Relaxed crystal structures

Ba4Bi2O9 (P21/c), relaxed in r2SCAN:
{"group": "P2_1/c", "cell": {"a": 15.614, "b": 6.219, "c": 10.739, "beta": 89.81}, "sites": [["Ba", "2a", 0, 0, 0], ["Ba", "2b", 0.5, 0, 0], ["Ba", "4e", 0.2485, 0.0262, 0.0098], ["Ba", "4e", 0.5841, 0.033, 0.665], ["Ba", "4e", 0.9088, 0.0263, 0.3294], ["Bi", "4e", 0.1712, -0.004, 0.3429], ["Bi", "4e", 0.3302, 0.0063, 0.6747], ["O", "4e", 0.2779, 0.4875, 0.9829], ["O", "4e", 0.6236, 0.4764, 0.6484], ["O", "4e", 0.9276, 0.4835, 0.2848], ["O", "4e", 0.1072, 0.2948, 0.9574], ["O", "4e", 0.3997, 0.2792, 0.6365], ["O", "4e", 0.7534, 0.2785, 0.2809], ["O", "4e", 0.2251, 0.2788, 0.2414], ["O", "4e", 0.5722, 0.3136, 0.8914], ["O", "4e", 0.8762, 0.264, 0.5629]]}

Ra4Bi2O9 (P-1), relaxed in r2SCAN:
{"group": "P-1", "cell": {"a": 6.321, "b": 8.972, "c": 11.375, "alpha": 113.76, "beta": 106.39, "gamma": 90.56}, "sites": [["Ra", "2i", 0.1533, 0.4215, 0.2969], ["Ra", "2i", 0.1596, 0.9004, 0.3093], ["Ra", "2i", 0.3296, 0.8236, 0.6558], ["Ra", "2i", 0.5016, 0.2485, 0.0028], ["Bi", "1a", 0, 0, 0], ["Bi", "1c", 0, 0.5, 0], ["Bi", "2i", 0.3322, 0.3297, 0.6798], ["O", "2i", -0.0025, 0.7152, 0.4326], ["O", "2i", 0.0327, 0.2568, 0.9974], ["O", "2i", 0.0907, 0.894, 0.8252], ["O", "2i", 0.1829, 0.4582, 0.8638], ["O", "2i", 0.3142, 0.1342, 0.7246], ["O", "2i", 0.3, 0.6012, 0.1671], ["O", "2i", 0.3271, 0.0511, 0.1197], ["O", "2i", 0.3891, 0.5635, 0.7007], ["O", "2i", 0.4631, 0.2171, 0.525]]}

Ra3BaBi2O9 (P-1), no spin, relaxed in r2SCAN:
{"group": "P-1", "cell": {"a": 6.307, "b": 8.905, "c": 11.084, "alpha": 113.17, "beta": 106.59, "gamma": 90.38}, "sites": [["Ra", "2i", 0.1617, 0.4188, 0.3142], ["Ra", "2i", 0.1622, 0.9017, 0.3145], ["Ba", "2i", 0.331, 0.8317, 0.6606], ["Ra", "2i", 0.5017, 0.25, 0.0038], ["Bi", "1a", 0, 0, 0], ["Bi", "1c", 0, 0.5, 0], ["Bi", "2i", 0.3302, 0.3339, 0.6753], ["O", "2i", -0.0018, 0.7136, 0.4448], ["O", "2i", 0.0311, 0.2551, 0.9943], ["O", "2i", 0.0933, 0.8948, 0.8234], ["O", "2i", 0.1835, 0.4581, 0.8597], ["O", "2i", 0.3148, 0.1329, 0.717], ["O", "2i", 0.3032, 0.5968, 0.1698], ["O", "2i", 0.3271, 0.0505, 0.1232], ["O", "2i", 0.3812, 0.5664, 0.689], ["O", "2i", 0.4604, 0.2229, 0.5161]]}

Li3BiO4 (P42/mnm), relaxed in r2SCAN:
{"group": "P4_2/mnm", "cell": {"a": 8.717, "c": 4.237}, "sites": [["Bi", "4f", 0.1339, 0.1339, 0], ["Li", "4f", 0.3689, 0.3689, 0], ["Li", "8i", 0.1121, 0.6033, 0], ["O", "4g", 0.1123, -0.1123, 0], ["O", "4g", 0.3758, -0.3758, 0], ["O", "8i", 0.3673, 0.1211, 0]]}

Li3BiO4 (P2/c), no spin, relaxed in r2SCAN:
{"group": "P2/c", "cell": {"a": 5.191, "b": 6.275, "c": 5.28, "beta": 107.8}, "sites": [["Bi", "2e", 0, 0.1499, 0.25], ["Li", "2e", 0, 0.6131, 0.25], ["Li", "2f", 0.5, 0.8491, 0.25], ["Li", "2f", 0.5, 0.4345, 0.25], ["O", "4g", 0.2344, 0.1059, -0.0136], ["O", "4g", 0.2504, 0.372, 0.4841]]}

Ra6Bi2O11 (P1), relaxed in r2SCAN:
{"group": "P1", "cell": {"a": 6.512, "b": 6.448, "c": 9.324, "alpha": 89.08, "beta": 89.48, "gamma": 90.6}, "sites": [["Bi", "1a", 0, 0, 0], ["Bi", "1a", 0.487, 0.5079, 0.5048], ["Ra", "1a", -0.0272, 0.02, 0.5014], ["Ra", "1a", 0.4947, 0.5051, -0.0028], ["Ra", "1a", 0.5123, 0.025, 0.2278], ["Ra", "1a", -0.0164, 0.5165, 0.2211], ["Ra", "1a", 0.4887, 0.9911, 0.769], ["Ra", "1a", 0.9974, 0.4689, 0.7691], ["O", "1a", 0.5597, 0.4635, 0.2877], ["O", "1a", 0.9421, 0.9786, 0.2273], ["O", "1a", 0.407, 0.563, 0.7187], ["O", "1a", 0.0619, 0.0227, 0.7733], ["O", "1a", 0.1658, 0.2801, 0.0222], ["O", "1a", 0.5821, 0.8162, 0.4903], ["O", "1a", 0.8275, 0.7272, 0.971], ["O", "1a", 0.6991, 0.2933, 0.572], ["O", "1a", 0.1893, 0.3989, 0.4734], ["O", "1a", 0.271, 0.8303, 0.0339], ["O", "1a", 0.7289, 0.1776, 0.9791]]}

Ba6Bi2O11 (P1), relaxed in r2SCAN:
{"group": "P1", "cell": {"a": 6.373, "b": 6.374, "c": 9.078, "alpha": 88.81, "beta": 90.09, "gamma": 90.83}, "sites": [["Bi", "1a", 0, 0, 0], ["Bi", "1a", 0.48, 0.5115, 0.5064], ["Ba", "1a", -0.0411, 0.034, 0.5014], ["Ba", "1a", 0.4936, 0.5044, -0.0035], ["Ba", "1a", 0.51, 0.0289, 0.2252], ["Ba", "1a", -0.0194, 0.5248, 0.2175], ["Ba", "1a", 0.488, 0.9858, 0.7712], ["Ba", "1a", 0.9947, 0.4647, 0.7699], ["O", "1a", 0.5689, 0.4526, 0.2891], ["O", "1a", 0.9346, 0.9607, 0.2307], ["O", "1a", 0.3896, 0.5756, 0.7216], ["O", "1a", 0.0714, 0.0363, 0.7699], ["O", "1a", 0.1695, 0.2808, 0.0326], ["O", "1a", 0.5774, 0.8234, 0.4892], ["O", "1a", 0.8224, 0.7273, 0.9579], ["O", "1a", 0.6879, 0.2942, 0.5886], ["O", "1a", 0.1744, 0.4083, 0.4682], ["O", "1a", 0.2747, 0.8259, 0.0381], ["O", "1a", 0.7249, 0.1809, 0.9793]]}

Ba6Bi2O11 (P1), no spin, relaxed in r2SCAN:
{"group": "P1", "cell": {"a": 6.222, "b": 12.396, "c": 6.358, "alpha": 119.39, "beta": 60.5, "gamma": 90.34}, "sites": [["Bi", "1a", 0, 0, 0], ["Bi", "1a", 0.065, 0.5002, 0.0039], ["Ba", "1a", 0.5108, 0.2782, 0.0031], ["Ba", "1a", 0.5079, 0.7217, 0.0004], ["Ba", "1a", 0.2773, 0.0878, 0.4426], ["Ba", "1a", 0.7958, 0.3398, 0.4122], ["Ba", "1a", 0.2044, 0.66, 0.5937], ["Ba", "1a", 0.7153, 0.9122, 0.5588], ["O", "1a", 0.828, 0.1181, 0.4568], ["O", "1a", 0.1678, 0.8806, 0.5429], ["O", "1a", 0.2436, 0.118, -0.0583], ["O", "1a", 0.7577, 0.8833, 1.0566], ["O", "1a", 0.7101, 0.1242, 0.0625], ["O", "1a", 0.2886, 0.8764, 0.944], ["O", "1a", 0.8616, 0.5666, 0.4455], ["O", "1a", 0.3033, 0.4357, 0.5632], ["O", "1a", 0.4013, 0.4994, 0.003], ["O", "1a", 0.8694, 0.6646, 0.0929], ["O", "1a", -0.0389, 0.3342, 0.9144]]}

Ba6Bi2O11 (Cm), no spin, relaxed in r2SCAN:
{"group": "Cm", "cell": {"a": 11.571, "b": 6.309, "c": 12.917, "beta": 127.76}, "sites": [["Bi", "2a", 0, 0, 0], ["Bi", "2a", 0.0291, 0, 0.4983], ["Ba", "2a", -0.0135, 0.5, 0.241], ["Ba", "2a", 0.0009, 0.5, 0.7455], ["Ba", "2a", 0.2261, 0.5, 0.1111], ["Ba", "2a", 0.2535, 0, 0.3481], ["Ba", "2a", 0.2533, 0.5, 0.659], ["Ba", "2a", 0.2638, 0, 0.876], ["O", "2a", 0.221, 0, 0.0652], ["O", "2a", 0.7781, 0, 0.9252], ["O", "4b", 0.0565, 0.2395, 0.1391], ["O", "4b", 0.9426, 0.2381, 0.859], ["O", "2a", 0.2273, 0, 0.5371], ["O", "4b", 0.0609, 0.2254, 0.6311], ["O", "4b", 0.9213, 0.2237, 0.3502]]}

Ba6Bi2O11 (P1), relaxed in r2SCAN:
{"group": "P1", "cell": {"a": 6.221, "b": 12.395, "c": 6.359, "alpha": 119.39, "beta": 60.49, "gamma": 90.34}, "sites": [["Bi", "1a", 0, 0, 0], ["Bi", "1a", 0.0648, 0.5002, 0.0042], ["Ba", "1a", 0.5103, 0.2783, 0.0035], ["Ba", "1a", 0.5079, 0.7217, 0.0001], ["Ba", "1a", 0.2774, 0.0878, 0.4427], ["Ba", "1a", 0.7955, 0.3398, 0.4122], ["Ba", "1a", 0.2045, 0.66, 0.5935], ["Ba", "1a", 0.7152, 0.9123, 0.559], ["O", "1a", 0.8272, 0.1178, 0.4569], ["O", "1a", 0.1679, 0.8809, 0.5429], ["O", "1a", 0.2432, 0.1182, -0.0572], ["O", "1a", 0.7582, 0.883, 0.0556], ["O", "1a", 0.7101, 0.1243, 0.0627], ["O", "1a", 0.2893, 0.8763, 0.9431], ["O", "1a", 0.8624, 0.5661, 0.4456], ["O", "1a", 0.3038, 0.4363, 0.5635], ["O", "1a", 0.4013, 0.4993, 0.0029], ["O", "1a", 0.8683, 0.6647, 0.0943], ["O", "1a", -0.0389, 0.3342, 0.9138]]}

Ra6Bi2O11 (P1), relaxed in r2SCAN:
{"group": "P1", "cell": {"a": 6.324, "b": 12.673, "c": 6.49, "alpha": 119.26, "beta": 60.85, "gamma": 90.14}, "sites": [["Bi", "1a", 0, 0, 0], ["Bi", "1a", 0.0579, 0.4999, 0.0025], ["Ra", "1a", 0.5078, 0.2776, 0.0014], ["Ra", "1a", 0.5055, 0.7223, 0.0008], ["Ra", "1a", 0.2782, 0.0903, 0.4421], ["Ra", "1a", 0.7956, 0.341, 0.4173], ["Ra", "1a", 0.2089, 0.6588, 0.5873], ["Ra", "1a", 0.7163, 0.9097, 0.5601], ["O", "1a", 0.8149, 0.1142, 0.4508], ["O", "1a", 0.1824, 0.8847, 0.5488], ["O", "1a", 0.239, 0.1171, -0.04], ["O", "1a", 0.7647, 0.8823, 0.034], ["O", "1a", 0.7249, 0.1218, 0.0479], ["O", "1a", 0.2748, 0.88, 0.959], ["O", "1a", 0.8525, 0.5714, 0.4381], ["O", "1a", 0.2865, 0.4294, 0.5675], ["O", "1a", 0.3875, 0.4998, 0.0024], ["O", "1a", 0.8732, 0.6609, 0.0808], ["O", "1a", -0.0471, 0.3381, 0.9242]]}

Ra3Bi2O6 (Cmcm), no spin, relaxed in r2SCAN:
{"group": "Cmcm", "cell": {"a": 21.1, "b": 6.543, "c": 6.499}, "sites": [["Ra", "4c", 0, 0.2354, 0.25], ["Ra", "8g", 0.1818, 0.2345, 0.25], ["Bi", "8g", 0.0946, 0.7447, 0.25], ["O", "8e", 0.0857, 0, 0], ["O", "8e", 0.397, 0, 0], ["O", "8g", 0.1927, 0.7896, 0.25]]}

Ra6Bi2O11 (C2/c), relaxed in r2SCAN:
{"group": "C2/c", "cell": {"a": 11.324, "b": 6.331, "c": 25.291, "beta": 123.74}, "sites": [["Bi", "4a", 0, 0, 0], ["Bi", "4e", 0, 0.0564, 0.25], ["Ra", "8f", 0.0002, 0.5066, 0.1388], ["Ra", "8f", 0.2207, 0.4997, 0.0452], ["Ra", "8f", 0.2077, 0.0015, 0.1705], ["O", "8f", 0.2254, 0.037, 0.0566], ["O", "8f", 0.9832, 0.2167, 0.0599], ["O", "8f", 0.0218, 0.746, 0.0599], ["O", "8f", 0.2825, 0.5672, 0.2145], ["O", "4e", 0, 0.3855, 0.25], ["O", "8f", 0.4612, 0.4119, 0.1692]]}

Ra6Bi2O11 (I-4), relaxed in r2SCAN:
{"group": "I-4", "cell": {"a": 9.058, "c": 18.615}, "sites": [["Bi", "2a", 0, 0, 0], ["Bi", "2b", 0, 0, 0.5], ["Bi", "2c", 0, 0.5, 0.25], ["Bi", "2d", 0, 0.5, 0.75], ["Ra", "4e", 0, 0, 0.2042], ["Ra", "4f", 0, 0.5, -0.0033], ["Ra", "8g", 0.275, 0.2869, 0.1402], ["Ra", "8g", 0.2907, 0.7298, 0.1411], ["O", "8g", 0.176, 0.0102, 0.0658], ["O", "8g", 0.2144, 0.0956, 0.4994], ["O", "4e", 0, 0, 0.3821], ["O", "8g", 0.2338, 0.5137, 0.2493], ["O", "4f", 0, 0.5, 0.1359], ["O", "8g", 0.7342, 0.0125, 0.2541], ["O", "4f", 0, 0.5, 0.8617]]}
